Relaxed structures: amorphous Fe40Ni39B21

A learned potential made each cell by melting and quenching, and DFT then relaxed it at 0 K.

A cell of the glass, with its volume free (B20Fe39Ni38), relaxed in r2SCAN:
97
Lattice="9.9331 0 0 0 9.9331 0 0 0 9.9331" pbc="T T T"
Ni 6.225 0.481 0.041
Ni 2.483 0.684 0.298
Fe 0.571 2.789 0.418
Fe 2.97 3.424 0.642
Ni 7.129 4.69 0.591
Ni 2.949 6.189 0.595
Ni 5.409 6.599 0.7
Fe 4.189 8.751 0.862
B 1.392 4.801 0.96
Fe 4.455 1.492 1.094
B 8.62 3.481 1.137
B 0.869 0.845 1.444
Ni 4.896 4.479 1.432
B 9.625 7.517 1.35
Fe 7.004 8.423 1.45
Ni 9.232 9.473 1.408
B 7.479 0.596 1.626
Fe 9.26 5.454 1.576
Ni 1.566 8.632 1.552
Ni 6.616 2.476 1.665
Ni 8.989 1.793 2.116
Ni 2.223 2.132 2.398
Fe 7.009 6.143 2.523
B 5.313 7.685 2.527
Fe 0.524 3.758 2.663
Ni 2.854 4.777 2.701
Fe 1.156 6.443 2.744
Ni 3.359 7.412 2.699
Fe 5.677 0.103 2.801
Fe 3.225 0.074 2.938
B 5.976 4.179 3.017
Ni 4.612 2.681 3.129
Fe 7.987 3.957 3.092
Fe 9 7.573 3.357
Fe 0.622 0.527 3.494
Ni 8.131 9.837 3.53
Ni 4.95 5.901 3.78
Fe 7.05 1.988 4.011
B 9.244 2.461 3.96
Fe 6.634 8.071 4.06
B 3.047 1.972 4.172
B 1.461 4.782 4.222
Fe 1.717 8.442 4.215
Ni 9.405 5.353 4.309
Fe 4.372 8.6 4.592
Ni 1.204 2.644 4.744
B 9.649 9.003 4.746
Fe 3.406 3.978 4.933
Fe 2.739 6.322 4.94
Fe 6.025 3.969 5.049
Fe 7.16 6.063 5.192
Fe 4.777 1.679 5.319
Ni 2.63 0.496 5.407
Fe 9.111 1.066 5.447
Fe 6.536 0.109 5.518
Ni 8.515 3.472 5.568
Fe 0.419 7.022 5.641
Ni 8.224 8.344 6.029
B 6.846 2.222 6.108
Fe 0.968 4.646 6.238
B 1.04 1.332 6.334
Ni 4.666 5.782 6.36
B 4.437 9.908 6.417
Ni 0.62 9.308 6.503
Fe 5.672 7.896 6.56
Fe 2.995 8.327 6.628
Ni 2.507 2.687 6.837
B 3.026 4.643 6.927
Fe 4.941 3.425 7.047
Fe 8.557 5.548 6.989
Fe 8.237 0.976 7.549
Ni 2.229 6.369 7.545
B 7.013 9.246 7.519
Ni 5.842 1.193 7.608
Fe 0.059 2.654 7.607
Ni 7.393 3.368 7.695
Ni 2.206 0.54 7.801
B 7.668 7.537 7.812
B 0.431 5.737 7.931
Ni 9.707 7.626 7.963
Fe 6.392 5.65 8.264
Ni 4.28 9.577 8.466
Fe 4.158 7.194 8.586
Ni 3.862 2.083 8.724
Ni 1.728 4.299 8.686
B 1.86 2.22 8.857
Fe 4.161 4.847 8.853
Ni 6.169 8.156 9.035
Ni 2.105 8.421 9.045
Fe 9.127 4.453 9.117
Ni 8.253 9.209 9.148
Ni 0.294 0.548 9.285
Fe 5.817 3.089 9.419
Ni 8.179 2.043 9.705
Fe 0.745 6.455 9.848
Ni 8.112 6.811 9.768
B 0.141 8.437 9.807

A cell of the glass, with its volume free (B22Fe41Ni40), relaxed in r2SCAN:
103
Lattice="10.1017 0 0 0 10.1017 0 0 0 10.1017" pbc="T T T"
Ni 0.708 4.886 0.028
Ni 2.72 8.37 0.113
Fe 8.266 8.895 0.084
Fe 2.394 3.036 0.43
Fe 4.764 1.774 0.498
Ni 0.417 9.263 0.453
Fe 4.805 6.921 0.58
Ni 2.901 5.553 0.903
Ni 6.917 0.574 0.988
Ni 0.116 2.779 1.048
B 6.245 8.524 1.069
Ni 2.89 0.303 1.315
Ni 7.258 6.833 1.32
Ni 1.008 6.985 1.338
B 0.935 0.919 1.392
Fe 7.788 3.037 1.447
Ni 6.147 4.796 1.893
Fe 9.1 5.24 1.932
Ni 9.134 8.004 2.036
Fe 4.028 3.675 2.123
Ni 9.144 0.82 2.195
Ni 3.21 7.983 2.401
B 4.03 1.456 2.541
Ni 1.407 4.503 2.45
B 7.214 8.673 2.541
Fe 5.176 9.671 2.461
Ni 2.036 2.065 2.716
Fe 5.99 2.225 2.772
Fe 1.028 9.172 2.833
Fe 5.515 7.102 2.945
B 1.761 6.489 3.01
B 7.074 0.333 3.14
Ni 3.488 5.746 3.326
Fe 9.76 3.088 3.356
Ni 7.807 6.576 3.64
Ni 7.654 4.091 3.787
Ni 3.178 0.083 3.863
Ni 8.646 9.3 3.941
Fe 0.044 7.111 3.984
Fe 5.376 4.611 4.103
B 4.329 8.482 4.063
Fe 0.492 0.945 4.38
Fe 3.918 2.724 4.361
B 1.547 3.051 4.37
Fe 8.085 1.651 4.533
Fe 6.436 8.554 4.608
Ni 5.62 0.738 4.676
Fe 2.349 7.743 4.687
B 6.256 2.845 4.786
Fe 1.376 5.148 4.796
B 2.287 1.597 5.097
B 3.449 4.872 5.118
Fe 9.176 5.24 5.372
Fe 4.639 6.717 5.419
Fe 0.245 9.064 5.618
Fe 6.74 5.682 5.7
B 2.368 9.93 5.658
Fe 10.05 2.968 5.799
B 7.784 3.433 5.821
Ni 8.53 7.523 5.806
B 0.753 6.853 6.033
Ni 4.224 9.074 6.016
B 9.557 0.907 6.218
Ni 7.926 9.86 6.209
Ni 3.849 1.324 6.328
Fe 2.296 3.459 6.373
Ni 6.34 2.011 6.549
Fe 4.676 3.973 6.468
B 5.904 0.016 6.586
Ni 2.74 6.019 6.696
Ni 1.39 1.018 6.917
Fe 6.357 7.895 6.857
Ni 2.057 8.409 6.993
B 8.866 4.039 7.184
Ni 8.543 2.013 7.53
Fe 0.43 5.25 7.47
Ni 6.925 4.017 7.635
Ni 8.083 6.095 7.751
Fe 10.043 7.612 7.82
Fe 5.357 5.761 7.946
B 8.177 8.311 7.854
B 5.305 9.192 8.01
Ni 9.653 9.95 8.055
B 5.312 2.973 8.206
Fe 4.026 7.678 8.174
Ni 5.204 1.032 8.325
Ni 3.327 2.371 8.436
Fe 0.654 2.963 8.373
Fe 3.189 9.994 8.429
Ni 7.202 10.048 8.482
Ni 2.581 4.541 8.587
B 1.276 9.045 8.761
Fe 1.736 6.776 8.978
B 3.702 5.972 9.23
Fe 6.555 7.579 9.184
Fe 8.81 3.978 9.333
Ni 1.398 1.014 9.481
Ni 6.833 2.444 9.469
Fe 8.976 1.305 9.848
Ni 6.93 5.199 9.811
Fe 9.231 6.647 9.84
Fe 4.746 4.216 9.901
Fe 4.895 9.425 10.045

A cell of the glass, with its volume free (B20Fe39Ni38), relaxed in r2SCAN:
97
Lattice="9.9442 0 0 0 9.9442 0 0 0 9.9442" pbc="T T T"
Fe 2.023 5.018 0.126
Fe 5.918 6.44 0.062
Fe 7.877 0.651 0.448
B 4.408 9.623 0.408
B 0.025 1.568 0.454
Ni 6.299 8.812 0.5
Ni 1.309 7.157 0.636
B 4.824 4.745 0.799
Fe 9.366 5.561 0.933
B 6.95 2.444 1.026
Ni 9.928 9.545 1.035
Ni 0.674 3.427 1.145
Ni 2.354 9.261 1.068
Fe 7.107 4.629 1.167
Fe 3.546 6.314 1.511
Ni 3.812 1.166 1.739
Fe 5.265 3.068 1.879
B 8.825 3.743 1.862
Ni 7.383 7.038 1.867
Ni 4.4 8.574 2.045
Fe 6.189 0.71 2.233
Fe 1.583 1.508 2.158
Fe 3.026 3.958 2.217
Ni 9.07 1.555 2.375
Ni 9.718 7.478 2.381
Fe 8.085 9.19 2.719
Fe 1.222 5.595 2.836
Fe 5.568 5.59 2.767
B 6.109 8.329 2.91
Ni 2.262 7.669 3.007
B 2.749 9.726 2.967
Fe 7.449 3.184 3.211
Fe 0.322 3.498 3.428
Fe 8.45 5.405 3.364
Fe 0.625 9.476 3.353
B 7.427 1.187 3.743
B 4.752 3.922 3.728
Ni 4.352 0.213 3.996
Fe 3.21 2.414 4.056
Ni 3.462 5.517 4.056
Ni 5.562 2.158 4.175
Ni 6.862 7.053 4.291
Ni 4.458 7.694 4.266
Ni 6.591 9.482 4.622
Fe 1.138 1.599 4.724
Fe 8.982 0.528 4.822
B 0.064 5.449 4.756
Fe 9.307 7.731 4.779
Ni 2.411 9.092 4.903
Fe 6.616 4.389 5.096
B 5.279 6.011 5.136
Ni 1.748 4.287 5.238
Fe 9.127 3.55 5.407
Fe 1.594 6.912 5.366
Fe 7.311 2.01 5.654
B 4.214 9.214 5.717
Fe 4.368 3.853 5.802
Fe 8.087 6.089 6.139
B 2.628 2.747 6.161
Fe 5.354 0.913 6.287
Fe 5.648 7.832 6.32
Fe 0.593 9.458 6.39
Ni 2.879 0.852 6.524
Fe 3.643 6.067 6.505
Fe 7.876 9.41 6.735
B 8.836 1.552 6.823
Fe 0.314 5.324 6.869
Ni 0.738 2.331 6.988
B 6.083 3.112 6.96
Ni 3.214 8.39 7.212
Fe 5.941 5.357 7.302
Ni 8.019 3.656 7.427
Ni 9.46 7.556 7.492
Ni 2.452 4.098 7.638
Ni 4.339 2.478 7.772
B 1.525 0.619 7.968
Ni 7.051 1.471 8.067
B 4.827 7.157 8.088
Ni 7.015 7.53 8.148
Ni 1.947 6.537 8.152
Fe 5.329 9.415 8.218
Fe 9.366 0.487 8.507
Ni 0.169 4.245 8.812
Ni 8.066 5.567 8.849
Ni 1.246 8.717 8.768
B 7.44 9.413 8.795
Ni 4.066 5.409 8.92
Ni 3.247 0.584 9.034
B 0.143 6.305 9.028
Ni 1.523 2.33 9.193
Fe 6.068 3.684 9.177
Ni 3.73 7.87 9.576
B 1.316 0.487 9.777
Ni 8.508 2.896 9.841
Ni 5.462 1.347 9.901
Fe 3.609 3.07 9.938
Fe 8.69 7.866 9.905

A cell of the glass, with its volume free (B22Fe41Ni40), relaxed in r2SCAN:
103
Lattice="10.1205 0 0 0 10.1205 0 0 0 10.1205" pbc="T T T"
Ni 2.258 7.734 0.101
Ni 8.004 9.148 0.072
Fe 3.881 4.016 0.174
Ni 0.036 4.088 0.206
Fe 7.901 4.97 0.284
Fe 6.127 3.114 0.374
Fe 10.106 6.624 0.481
B 5.951 9.307 0.537
Ni 8.368 2.404 0.564
Ni 0.598 1.207 0.683
B 7.968 7.061 0.8
B 1.884 4.047 0.93
B 2.602 2.367 1.206
Ni 2.515 9.898 1.246
B 9.036 0.257 1.364
Ni 7.005 0.686 1.492
Fe 6.02 5.844 1.461
Fe 2.752 5.928 1.5
Fe 4.259 7.852 1.84
B 9.009 4.002 1.894
Fe 4.769 0.038 2.063
Ni 4.601 2.295 2.061
B 4.98 4.214 2.1
Fe 6.791 8.287 2.098
Fe 9.209 8.275 2.147
Fe 0.704 2.879 2.333
Fe 0.663 5.259 2.44
Fe 1.444 7.97 2.371
Fe 7.045 3.755 2.464
Ni 8.346 5.981 2.496
Fe 2.945 3.923 2.745
Fe 8.758 1.942 2.786
Fe 0.406 0.15 3.068
Fe 2.453 1.419 3.093
Ni 4.456 5.734 3.287
B 5.819 7.133 3.408
Ni 6.426 1.632 3.525
Ni 3.164 9.253 3.594
Fe 8.039 9.909 3.603
Fe 2.322 6.423 4.02
Ni 5.063 3.57 4.14
Fe 9.12 4.13 4.085
Ni 10.003 6.682 4.151
B 0.199 1.934 4.304
Ni 6.774 5.407 4.341
B 9.582 8.668 4.284
Ni 5.646 9.136 4.263
Fe 7.694 7.587 4.366
B 3.22 2.786 4.511
B 7.135 3.376 4.515
Ni 4.382 1.085 4.597
Ni 1.364 3.663 4.605
Ni 1.346 8.5 4.938
Ni 8.32 1.808 5.115
B 6.529 0.623 5.181
Ni 4.938 6.942 5.261
Fe 3.353 4.864 5.383
B 8.572 5.819 5.361
Fe 1.963 1.313 5.489
Ni 9.914 0.105 5.606
Ni 6.244 2.403 5.988
Fe 3.6 9.132 5.956
Ni 7.626 9.353 6.004
B 5.837 8.454 6.219
Ni 7.963 4.123 6.307
Ni 5.601 4.78 6.335
Fe 0.431 5.315 6.297
Fe 9.465 7.611 6.346
Fe 10.068 2.645 6.381
Fe 4.051 2.727 6.39
Fe 2.361 6.845 6.458
B 1.56 9.705 6.504
Fe 7.147 6.67 6.729
Fe 5.317 0.337 6.964
Ni 2.002 3.564 7.053
Fe 7.739 1.245 7.541
Fe 4.631 7.519 7.631
Fe 3.091 0.974 7.685
Ni 3.809 5.011 7.849
Fe 0.666 0.765 7.987
Ni 9.051 9.327 7.991
Ni 6.644 8.839 8.094
Ni 2.199 8.853 8.118
Fe 5.535 2.832 8.24
B 0.51 3.91 8.23
Ni 9 4.957 8.264
Ni 0.612 7.13 8.302
B 3.498 3.027 8.41
B 2.828 6.918 8.444
Ni 9.313 2.53 8.644
Fe 6.183 5.198 8.695
B 7.547 3.481 8.793
Ni 8.368 7.145 8.861
Fe 1.803 5.291 9.197
Ni 6.177 0.758 9.379
Ni 1.814 2.694 9.38
Fe 4.243 9.195 9.449
B 2.098 0.289 9.515
B 9.126 0.672 9.588
Ni 4.192 6.37 9.799
Fe 6.196 7.439 9.838
Ni 3.885 1.509 9.956
Ni 0.338 9.112 9.998
